Relaxed surfaces of LiTh3SbO5 (P4/nmm)

Miller indices refer to the conventional cell with roughly a = 4.0 Å, c = 21.1 Å. A slab's termination, or an adsorbate's site, needn't be the most stable one. Unless it was free, the lattice is the bulk crystal's, which may come from another functional.

A (001) slab (2 Li, 10 O, 2 Sb and 6 Th atoms), relaxed in r2SCAN with the first 12 atoms held:
20
Lattice="4.0029 0 0 0 4.0029 0 0 0 34.6499" pbc="T T F"
Th 3.002 3.002 12.212
O 3.002 1.001 13.604
O 1.001 3.002 13.604
Th 1.001 1.001 14.996
O 3.002 1.001 16.388
O 1.001 3.002 16.388
Th 3.002 3.002 17.78
O 3.002 1.001 19.171
O 1.001 3.002 19.171
Th 1.001 1.001 20.564
O 3.002 1.001 21.944
O 1.001 3.002 21.944
Sb 3.002 3.002 7.583
Th 1.001 1.001 9.498
O 3.002 1.001 10.84
O 1.001 3.002 10.84
Th 3.002 3.002 23.283
Sb 1.001 1.001 24.964
Li 3.002 1.001 26.685
Li 1.001 3.002 26.685

A (104) slab (8 Li, 40 O, 8 Sb and 24 Th atoms), relaxed in r2SCAN:
80
Lattice="4.0029 0 0 0 26.3315 0 0 0 27.1436" pbc="T T F"
Li 3.002 5.193 7.62
O 3.002 11.735 7.86
Sb 3.002 2.378 8.14
O 1.001 15.101 8.057
O 3.002 18.454 8.3
O 3.002 25.084 8.45
Th 3.002 9.523 8.521
O 1.001 21.776 8.461
Sb 1.001 6.942 8.646
Th 1.001 12.859 8.663
Th 3.002 16.212 8.904
Th 1.001 19.567 9.138
Th 1.001 26.232 9.075
Li 1.001 3.948 9.224
O 1.001 10.469 9.263
Th 3.002 22.912 9.267
O 3.002 13.889 9.564
O 1.001 17.242 9.807
O 3.002 20.619 10.031
O 1.001 23.989 10.094
O 3.002 9.247 10.779
Li 3.002 2.758 10.871
O 1.001 12.623 11.005
O 3.002 16.047 11.28
Th 3.002 6.845 11.453
O 1.001 19.432 11.516
Sb 3.002 0.118 11.695
Th 1.001 10.278 11.708
O 3.002 22.836 11.652
Th 3.002 13.711 11.928
Sb 1.001 4.345 12.027
Th 1.001 17.128 12.166
O 1.001 7.948 12.284
Th 3.002 20.562 12.412
Th 1.001 23.95 12.454
O 3.002 11.373 12.554
Li 1.001 1.669 12.723
O 1.001 14.774 12.8
O 3.002 18.202 13.07
O 1.001 21.605 13.269
O 3.002 6.717 13.875
O 1.001 10.12 14.074
O 3.002 13.548 14.344
Li 3.002 0.322 14.421
O 1.001 16.949 14.59
Th 3.002 4.372 14.69
Th 1.001 7.76 14.732
O 3.002 20.375 14.86
Th 3.002 11.195 14.978
Sb 3.002 23.977 15.117
Th 1.001 14.612 15.216
Sb 1.001 1.873 15.449
Th 3.002 18.044 15.436
O 1.001 5.486 15.491
O 3.002 8.891 15.628
Th 1.001 21.478 15.69
O 1.001 12.275 15.864
O 3.002 15.699 16.139
Li 1.001 25.564 16.273
O 1.001 19.076 16.365
O 3.002 4.333 17.05
O 1.001 7.703 17.112
O 3.002 11.081 17.337
O 1.001 14.433 17.579
Th 1.001 5.41 17.877
O 3.002 17.854 17.88
Li 3.002 24.374 17.919
Th 3.002 8.755 18.006
Th 3.002 2.091 18.068
Th 1.001 12.111 18.239
Th 3.002 15.463 18.481
Sb 3.002 21.38 18.497
Th 1.001 18.799 18.623
O 1.001 3.238 18.694
O 3.002 6.546 18.682
O 1.001 9.868 18.843
Sb 1.001 25.944 19.004
O 3.002 13.222 19.086
O 1.001 16.588 19.284
Li 1.001 23.129 19.524

A (103) slab (6 Li, 30 O, 6 Sb and 18 Th atoms), relaxed in r2SCAN:
60
Lattice="4.0029 0 0 0 24.1078 0 0 0 26.1644" pbc="T T F"
Sb 3.002 5.483 7.535
Li 1.001 7.181 8.078
O 3.002 2.033 8.31
O 1.001 22.926 8.707
Th 1.001 3.29 8.774
O 3.002 19.624 8.93
O 1.001 16.279 9.145
Th 3.002 0.047 9.382
O 3.002 12.926 9.427
Th 1.001 20.818 9.613
Th 3.002 17.48 9.84
O 1.001 1.2 10.114
Li 3.002 6.453 10.098
Th 1.001 14.144 10.055
Th 3.002 10.831 10.399
O 3.002 21.968 10.397
O 1.001 18.624 10.599
O 3.002 15.293 10.808
Sb 1.001 8.309 10.931
O 1.001 11.87 10.983
Sb 3.002 3.901 11.383
O 3.002 0.292 11.788
O 1.001 21.008 12.009
Li 1.001 5.669 12.104
O 3.002 17.655 12.23
Th 1.001 1.523 12.417
O 1.001 14.249 12.412
O 3.002 10.901 12.674
Th 3.002 22.21 12.721
Th 1.001 18.819 12.973
Th 3.002 15.439 13.191
Th 1.001 12.048 13.444
O 1.001 23.357 13.491
Th 3.002 8.627 13.747
O 3.002 20.009 13.753
O 1.001 16.603 13.935
Li 3.002 4.481 14.061
O 3.002 13.25 14.155
O 1.001 9.858 14.376
Sb 1.001 6.25 14.782
Sb 3.002 1.842 15.233
O 3.002 22.388 15.181
O 1.001 18.965 15.356
O 3.002 15.634 15.566
O 1.001 12.29 15.767
Th 1.001 23.427 15.766
Li 1.001 3.697 16.067
O 3.002 8.95 16.05
Th 3.002 20.115 16.109
Th 1.001 16.778 16.324
Th 3.002 13.44 16.552
O 1.001 21.332 16.737
Th 1.001 10.103 16.782
O 3.002 17.979 17.019
O 1.001 14.634 17.235
Th 3.002 6.861 17.39
O 3.002 11.332 17.458
O 1.001 8.117 17.855
Li 3.002 2.97 18.086
Sb 1.001 4.667 18.63

A (102) slab (6 Li, 30 O, 6 Sb and 18 Th atoms), relaxed in r2SCAN:
60
Lattice="4.0029 0 0 0 22.3846 0 0 0 26.7124" pbc="T T F"
O 1.001 1.347 8.049
Th 3.002 13.458 8.144
Li 3.002 9.251 8.36
O 1.001 14.514 8.353
Th 3.002 2.694 8.666
Sb 1.001 11.119 8.932
O 3.002 20.633 8.893
O 1.001 3.763 9.109
Th 1.001 21.894 9.376
Sb 3.002 6.841 9.646
O 1.001 17.424 9.653
O 3.002 0.837 9.932
Th 3.002 18.66 10.133
Li 1.001 8.602 10.349
O 3.002 14.023 10.257
O 1.001 19.929 10.705
Th 1.001 15.381 10.762
O 3.002 3.387 10.875
Th 1.001 4.755 11.158
O 3.002 16.556 11.353
O 1.001 0.115 11.703
Th 3.002 11.941 11.702
O 1.001 13.232 12.072
Th 3.002 1.443 12.281
Li 3.002 7.869 12.261
O 3.002 19.167 12.433
O 1.001 2.672 12.783
Sb 1.001 9.7 12.939
Th 1.001 20.492 13
O 1.001 15.851 13.142
O 3.002 21.76 13.57
Th 3.002 17.119 13.712
Sb 3.002 5.527 13.773
O 3.002 12.554 13.929
O 1.001 18.444 14.279
Th 1.001 13.784 14.432
Li 1.001 7.358 14.452
O 3.002 1.995 14.64
Th 1.001 3.285 15.01
O 3.002 15.111 15.01
O 1.001 21.055 15.36
Th 3.002 10.471 15.555
O 1.001 11.84 15.837
O 3.002 17.682 16.008
Th 3.002 22.23 15.951
Li 3.002 6.624 16.364
O 1.001 1.203 16.456
Th 1.001 18.951 16.58
O 1.001 14.389 16.781
Sb 1.001 8.385 17.066
O 3.002 20.187 17.06
Th 3.002 15.717 17.337
O 3.002 11.464 17.604
Sb 3.002 4.107 17.78
O 1.001 16.978 17.819
Th 1.001 12.533 18.046
O 3.002 0.713 18.36
Li 1.001 5.975 18.352
Th 1.001 1.768 18.568
O 3.002 13.879 18.664
